Relaxed structures from a DFT study of Ni on W's site at the top of the slip by 1/2[11-1] on (112) in W (Im-3m)

They can include metastable forms and reference structures, such as a clean host or a free molecule. Learned potentials proposed many of the starting structures, and made any amorphous part.

A guest at one site (NiW101), relaxed in r2SCAN with the slip held:
102
Lattice="0 -8.9631 0 8.2331 4.4815 0 0.6495 -2.2408 22.1807" pbc="T T T"
W 0.916 -6.722 0.555
W 3.659 -6.721 0.553
W 0.916 -2.242 0.554
W 3.66 -2.242 0.553
W 6.402 -2.24 0.554
W 6.403 2.24 0.555
W 1.83 -4.481 1.85
W 1.83 -0.001 1.848
W 4.574 -4.481 1.852
W 7.318 -4.482 1.852
W 4.572 0 1.85
W 7.32 0 1.851
W 2.744 -6.721 3.149
W 2.743 -2.242 3.148
W 5.491 -2.239 3.148
W 8.233 -2.24 3.145
W 5.49 2.239 3.148
W 8.232 2.24 3.146
W 0.91 -8.963 4.443
W 0.915 -4.481 4.45
W 3.662 -4.481 4.444
W 6.405 -4.481 4.449
W 3.66 -0.001 4.433
W 6.402 0 4.443
W 1.831 -6.721 5.742
W 4.573 -6.723 5.741
W 1.831 -2.243 5.741
W 4.572 -2.239 5.74
W 7.319 -2.237 5.743
W 7.317 2.238 5.743
W 2.751 -4.482 7.036
W 5.492 -4.48 7.029
W 8.255 -4.482 7.023
W 2.736 0.001 7.014
W 5.47 -0.001 7.027
W 8.23 -0.001 7.027
W 0.925 -6.709 8.337
W 3.638 -6.747 8.34
W 0.926 -2.253 8.336
W 3.637 -2.216 8.34
W 6.414 -2.235 8.316
W 6.415 2.234 8.315
Ni 1.813 -8.96 9.394
W 1.876 -4.484 9.619
W 4.649 -4.482 9.616
W 7.403 -4.482 9.6
W 4.475 0.001 9.608
W 7.228 -0.001 9.607
W 1.55 -6.824 11.019
W 1.551 -2.139 11.017
W 4.31 -6.696 11.113
W 4.315 -2.267 11.111
W 7.065 -2.285 11.086
W 7.061 2.285 11.085
W 2.48 -8.964 12.303
W 7.993 0.001 12.348
W 2.47 -4.482 12.368
W 5.211 -4.481 12.402
W 7.958 -4.481 12.42
W 5.229 -0.001 12.355
W 0.655 -6.726 13.655
W 3.388 -6.731 13.667
W 6.139 -6.73 13.682
W 0.655 -2.237 13.654
W 3.389 -2.232 13.665
W 6.138 -2.233 13.683
W 1.566 -4.481 14.944
W 4.3 0.001 14.941
W 7.058 0 14.945
W 1.566 -8.963 14.95
W 4.308 -4.482 14.961
W 7.054 -4.482 14.967
W 2.478 -6.722 16.247
W 2.478 -2.241 16.245
W 5.223 -2.24 16.25
W 5.223 -6.723 16.251
W 7.97 -2.239 16.253
W 7.97 2.238 16.254
W 0.651 -8.963 17.545
W 3.395 -8.963 17.544
W 0.65 -4.482 17.544
W 3.392 -4.481 17.547
W 6.138 0 17.544
W 6.137 -4.481 17.551
W 1.565 -6.723 18.843
W 4.308 -6.723 18.843
W 7.054 -6.722 18.844
W 1.564 -2.24 18.844
W 4.308 -2.24 18.843
W 7.053 -2.241 18.843
W 2.478 -8.962 20.139
W 2.478 -4.481 20.14
W 5.222 -4.482 20.14
W 7.969 -4.482 20.142
W 5.224 0 20.139
W 7.969 0 20.139
W 0.648 -6.722 21.437
W 3.395 -6.723 21.437
W 6.139 -6.723 21.437
W 0.65 -2.241 21.437
W 3.393 -2.24 21.438
W 6.138 -2.24 21.438

A guest at one site (NiW101), relaxed in r2SCAN with the slip held:
102
Lattice="0 -8.9631 0 8.2331 4.4815 0 0.6495 -2.2408 22.1807" pbc="T T T"
W 0.916 -6.723 0.554
W 3.658 -6.722 0.553
W 0.914 -2.241 0.553
W 3.659 -2.24 0.554
W 6.403 -2.241 0.553
W 6.405 2.241 0.553
W 1.829 -4.481 1.85
W 4.575 -4.483 1.848
W 7.318 -4.482 1.849
W 4.575 0.002 1.849
W 7.318 0 1.849
W 1.829 0 1.85
W 2.743 -6.722 3.144
W 2.745 -2.241 3.144
W 8.23 -2.241 3.144
W 5.487 2.241 3.144
W 8.234 2.241 3.148
W 5.494 -2.24 3.151
W 0.914 -8.961 4.442
W 0.914 -4.483 4.442
W 3.66 -4.479 4.436
W 6.404 -4.48 4.442
W 3.66 -0.003 4.437
W 6.404 -0.002 4.443
W 1.828 -6.722 5.723
W 4.57 -6.723 5.734
W 1.825 -2.241 5.738
W 4.566 -2.241 5.738
W 7.31 2.241 5.732
W 7.345 -2.241 5.76
W 2.733 -4.506 7.012
W 5.495 -4.477 7.01
W 8.238 -4.475 7.032
W 2.732 0.025 7.012
W 5.495 -0.005 7.011
W 8.239 -0.008 7.032
Ni 0.951 -6.725 8.258
W 3.637 -6.721 8.306
W 0.913 -2.241 8.307
W 3.651 -2.241 8.312
W 6.409 -2.24 8.307
W 6.394 2.241 8.32
W 1.854 -8.951 9.581
W 1.856 -4.498 9.581
W 4.543 -4.466 9.592
W 7.328 -4.436 9.566
W 4.54 -0.011 9.591
W 7.323 -0.045 9.568
W 1.562 -6.724 11.021
W 4.299 -6.721 11.084
W 1.557 -2.241 11.092
W 4.323 -2.238 11.104
W 7.031 -2.241 11.122
W 7.08 2.239 11.066
W 2.475 -8.957 12.359
W 2.475 -4.488 12.355
W 5.225 -4.488 12.387
W 7.969 -4.482 12.377
W 5.225 0.007 12.387
W 7.97 0 12.378
W 0.653 -6.722 13.666
W 3.387 -6.722 13.665
W 6.141 -6.722 13.669
W 0.652 -2.241 13.674
W 3.392 -2.241 13.679
W 6.138 -2.24 13.688
W 1.563 -8.961 14.955
W 1.564 -4.484 14.956
W 4.307 -4.482 14.956
W 7.055 -4.483 14.96
W 4.308 0.001 14.956
W 7.054 0.001 14.961
W 2.479 -6.722 16.25
W 5.222 -6.722 16.252
W 2.48 -2.24 16.253
W 5.224 -2.242 16.256
W 7.969 -2.241 16.254
W 7.967 2.241 16.253
W 0.65 -8.963 17.549
W 3.394 -8.963 17.55
W 0.651 -4.482 17.548
W 6.138 -4.482 17.55
W 3.393 -4.482 17.551
W 6.137 0.001 17.55
W 1.564 -6.722 18.845
W 4.308 -6.722 18.846
W 7.054 -6.723 18.844
W 1.564 -2.241 18.845
W 4.309 -2.241 18.847
W 7.054 -2.24 18.846
W 2.478 -8.963 20.143
W 2.479 -4.482 20.142
W 5.224 -4.482 20.142
W 7.968 -4.481 20.143
W 5.224 0 20.143
W 7.968 0.001 20.142
W 0.649 -6.722 21.439
W 3.394 -6.722 21.437
W 6.138 -6.723 21.438
W 0.65 -2.241 21.438
W 3.394 -2.241 21.436
W 6.137 -2.24 21.439

A guest at one site (NiW101), relaxed in r2SCAN with the slip held:
102
Lattice="0 -8.9631 0 8.2331 4.4815 0 0.6495 -2.2408 22.1807" pbc="T T T"
W 0.915 -6.722 0.554
W 3.659 -6.722 0.555
W 0.915 -2.24 0.554
W 3.658 -2.241 0.556
W 6.405 -2.24 0.555
W 6.404 2.239 0.554
W 4.574 -4.482 1.848
W 1.829 0 1.849
W 4.574 0 1.846
W 7.316 0 1.848
W 1.829 -4.482 1.85
W 7.323 -4.481 1.856
W 2.745 -6.726 3.146
W 2.745 -2.237 3.146
W 5.489 -2.241 3.14
W 8.233 -2.242 3.144
W 5.489 2.241 3.141
W 8.233 2.241 3.144
W 0.91 -4.481 4.431
W 3.658 -4.482 4.434
W 6.393 -4.482 4.444
W 3.658 0 4.441
W 6.402 0 4.439
W 0.934 -8.963 4.463
W 1.837 -6.724 5.735
W 4.56 -6.749 5.737
W 1.838 -2.237 5.736
W 4.56 -2.216 5.737
W 7.324 -2.247 5.728
W 7.324 2.246 5.728
W 2.751 -4.482 7.002
W 5.484 -4.482 7.009
W 8.24 -4.481 7.003
Ni 2.728 0.002 6.997
W 5.487 -0.001 7.003
W 8.243 0 7.011
W 0.931 -6.746 8.278
W 3.654 -6.74 8.296
W 0.931 -2.217 8.28
W 3.652 -2.223 8.294
W 6.394 -2.238 8.303
W 6.393 2.239 8.302
W 1.831 -8.961 9.563
W 1.856 -4.482 9.584
W 4.57 -4.482 9.594
W 7.33 -4.481 9.586
W 4.527 -0.002 9.552
W 7.33 0 9.58
W 1.556 -6.742 11.08
W 4.317 -6.724 11.083
W 1.556 -2.221 11.081
W 4.322 -2.24 11.083
W 7.05 -2.244 11.096
W 7.05 2.245 11.094
W 2.479 -8.964 12.374
W 2.482 -4.481 12.368
W 5.224 -4.481 12.389
W 7.968 -4.482 12.389
W 5.219 0.001 12.372
W 7.968 0 12.374
W 0.65 -6.721 13.679
W 3.393 -6.723 13.675
W 6.138 -6.723 13.681
W 0.651 -2.242 13.679
W 3.393 -2.24 13.675
W 6.139 -2.24 13.682
W 1.565 -8.963 14.962
W 1.565 -4.481 14.958
W 4.309 -4.481 14.961
W 7.054 -4.482 14.964
W 4.307 0 14.96
W 7.052 0 14.958
W 2.479 -6.722 16.256
W 5.223 -6.722 16.256
W 2.479 -2.241 16.257
W 5.223 -2.24 16.256
W 7.968 -2.24 16.258
W 7.968 2.24 16.258
W 0.65 -8.963 17.552
W 3.394 -8.963 17.552
W 0.65 -4.482 17.55
W 3.394 -4.482 17.552
W 6.137 -4.482 17.553
W 6.138 0 17.553
W 1.565 -6.722 18.848
W 4.308 -6.723 18.849
W 7.054 -6.722 18.848
W 1.564 -2.24 18.848
W 4.308 -2.241 18.85
W 7.053 -2.241 18.848
W 2.479 -8.963 20.145
W 2.479 -4.482 20.144
W 5.224 -4.483 20.143
W 7.967 -4.481 20.145
W 5.224 0.001 20.143
W 7.967 0 20.145
W 0.651 -6.722 21.44
W 3.394 -6.722 21.44
W 6.138 -6.722 21.441
W 0.649 -2.241 21.441
W 3.395 -2.24 21.439
W 6.137 -2.241 21.441

A guest at one site (NiW101), relaxed in r2SCAN with the slip held:
102
Lattice="0 -8.9631 0 8.2331 4.4815 0 0.6495 -2.2408 22.1807" pbc="T T T"
Ni 0.918 -6.725 0.538
W 3.652 -6.722 0.547
W 0.914 -2.24 0.548
W 3.657 -2.24 0.546
W 6.41 -2.24 0.55
W 6.404 2.241 0.55
W 1.823 -4.486 1.834
W 4.564 -4.484 1.838
W 7.335 -4.456 1.824
W 1.823 0.004 1.834
W 4.564 0.003 1.838
W 7.334 -0.025 1.824
W 2.723 -6.723 3.099
W 2.746 -2.241 3.131
W 5.492 -2.241 3.125
W 8.237 -2.24 3.123
W 5.5 2.241 3.121
W 8.234 2.241 3.129
W 0.915 -8.961 4.418
W 0.914 -4.484 4.417
W 3.659 -4.483 4.42
W 6.404 -4.482 4.422
W 3.659 0.001 4.42
W 6.404 0.001 4.422
W 1.831 -6.723 5.715
W 4.569 -6.722 5.706
W 1.829 -2.241 5.713
W 4.577 -2.241 5.714
W 7.319 -2.241 5.715
W 7.318 2.241 5.715
W 2.744 -4.481 6.994
W 5.488 -4.48 6.997
W 8.234 -4.481 6.995
W 2.745 0 6.995
W 5.487 -0.001 6.996
W 8.234 -0.001 6.995
W 0.917 -6.724 8.296
W 3.661 -6.722 8.294
W 0.914 -2.24 8.297
W 3.655 -2.241 8.295
W 6.404 -2.241 8.295
W 6.403 2.241 8.295
W 1.828 -8.962 9.587
W 1.83 -4.482 9.586
W 4.572 -4.479 9.585
W 7.319 -4.483 9.589
W 4.578 -0.003 9.586
W 7.316 0.002 9.585
W 1.561 -6.723 11.098
W 4.309 -6.72 11.095
W 1.564 -2.242 11.098
W 4.309 -2.242 11.096
W 7.052 -2.238 11.096
W 7.057 2.239 11.097
W 2.48 -8.963 12.39
W 2.478 -4.482 12.388
W 5.226 -4.483 12.387
W 7.967 -4.482 12.388
W 5.222 0 12.389
W 7.968 0.001 12.389
W 0.649 -6.722 13.69
W 3.395 -6.721 13.687
W 6.137 -6.723 13.69
W 0.65 -2.24 13.69
W 3.395 -2.243 13.688
W 6.137 -2.24 13.69
W 1.565 -8.963 14.97
W 1.564 -4.482 14.97
W 4.308 -4.482 14.972
W 7.053 -4.481 14.972
W 4.308 0 14.971
W 7.054 0 14.971
W 2.478 -6.722 16.268
W 5.224 -6.724 16.266
W 2.478 -2.24 16.268
W 5.224 -2.24 16.266
W 7.968 -2.241 16.267
W 7.968 2.241 16.267
W 0.647 -8.963 17.562
W 3.393 -8.963 17.559
W 0.649 -4.481 17.563
W 3.394 -4.482 17.561
W 6.144 -4.482 17.57
W 6.136 0 17.562
W 1.564 -6.725 18.859
W 4.309 -6.722 18.854
W 7.052 -6.721 18.856
W 1.565 -2.239 18.859
W 4.309 -2.241 18.854
W 7.053 -2.242 18.857
W 2.479 -4.482 20.147
W 7.966 0 20.144
W 2.475 -8.963 20.151
W 5.212 -4.481 20.157
W 7.99 -4.481 20.178
W 5.22 0 20.151
W 0.656 -6.726 21.444
W 6.148 -6.72 21.439
W 0.656 -2.237 21.443
W 6.148 -2.243 21.438
W 3.378 -6.748 21.452
W 3.377 -2.215 21.453

A guest at one site (NiW101), relaxed in r2SCAN with the slip held:
102
Lattice="0 -8.9631 0 8.2331 4.4815 0 0.6495 -2.2408 22.1807" pbc="T T T"
W 0.908 -6.719 0.54
W 3.649 -6.72 0.544
W 0.907 -2.244 0.54
W 3.649 -2.243 0.544
W 6.42 -2.215 0.531
W 6.421 2.215 0.53
W 1.809 -4.482 1.804
W 4.587 -4.482 1.826
W 7.319 -4.481 1.835
W 1.831 0 1.837
W 4.577 0 1.831
W 7.321 0 1.83
W 2.745 -6.72 3.126
W 2.745 -2.243 3.126
W 5.488 -2.242 3.128
W 8.233 -2.238 3.124
W 5.488 2.242 3.127
W 8.233 2.238 3.124
W 0.915 -8.964 4.419
W 0.916 -4.482 4.42
W 3.653 -4.481 4.412
W 6.404 -4.481 4.42
W 3.662 0 4.42
W 6.405 0 4.422
W 1.83 -6.722 5.716
W 4.573 -6.724 5.716
W 1.829 -2.241 5.716
W 4.573 -2.239 5.716
W 7.319 -2.241 5.716
W 7.319 2.241 5.715
W 2.745 -4.482 6.995
W 5.49 -4.482 6.996
W 8.233 -4.481 6.997
W 2.743 0 6.997
W 5.49 0 6.996
W 8.233 0 6.997
W 0.916 -6.723 8.298
W 3.66 -6.723 8.297
W 0.915 -2.24 8.297
W 3.658 -2.24 8.297
W 6.403 -2.242 8.299
W 6.403 2.242 8.3
W 1.831 -8.963 9.588
W 1.831 -4.482 9.589
W 4.57 -4.48 9.589
W 7.319 -4.481 9.589
W 4.573 -0.001 9.587
W 7.32 -0.001 9.586
W 1.563 -6.722 11.102
W 4.31 -6.721 11.101
W 1.564 -2.241 11.099
W 4.312 -2.242 11.1
W 7.052 -2.24 11.1
W 7.052 2.24 11.1
W 2.479 -8.964 12.388
W 2.479 -4.481 12.389
W 5.225 -4.482 12.392
W 7.968 -4.482 12.391
W 5.223 0.001 12.391
W 7.967 0.001 12.391
W 0.65 -6.722 13.691
W 3.393 -6.722 13.692
W 6.14 -6.722 13.692
W 0.65 -2.241 13.691
W 3.393 -2.241 13.692
W 6.138 -2.241 13.693
W 1.564 -8.963 14.973
W 1.563 -4.481 14.973
W 4.309 -4.483 14.972
W 7.053 -4.482 14.973
W 4.309 0.001 14.972
W 7.053 0 14.972
W 2.478 -6.722 16.267
W 5.221 -6.722 16.269
W 2.479 -2.241 16.268
W 5.229 -2.241 16.276
W 7.967 -2.241 16.268
W 7.967 2.241 16.269
W 0.649 -8.961 17.564
W 3.395 -8.964 17.561
W 0.649 -4.484 17.564
W 3.394 -4.48 17.561
W 6.138 -4.48 17.562
W 6.138 -0.002 17.562
W 1.561 -6.722 18.858
W 4.305 -6.723 18.857
W 7.051 -6.722 18.851
W 1.564 -2.241 18.854
W 4.296 -2.241 18.862
W 7.074 -2.24 18.884
W 5.234 -4.479 20.145
W 7.976 -4.478 20.148
W 5.233 -0.002 20.144
W 7.974 -0.003 20.148
W 2.462 -8.937 20.158
W 2.462 -4.507 20.158
Ni 0.649 -6.722 21.434
W 3.387 -6.722 21.434
W 6.138 -6.722 21.437
W 0.649 -2.241 21.434
W 3.394 -2.241 21.432
W 6.145 -2.241 21.435
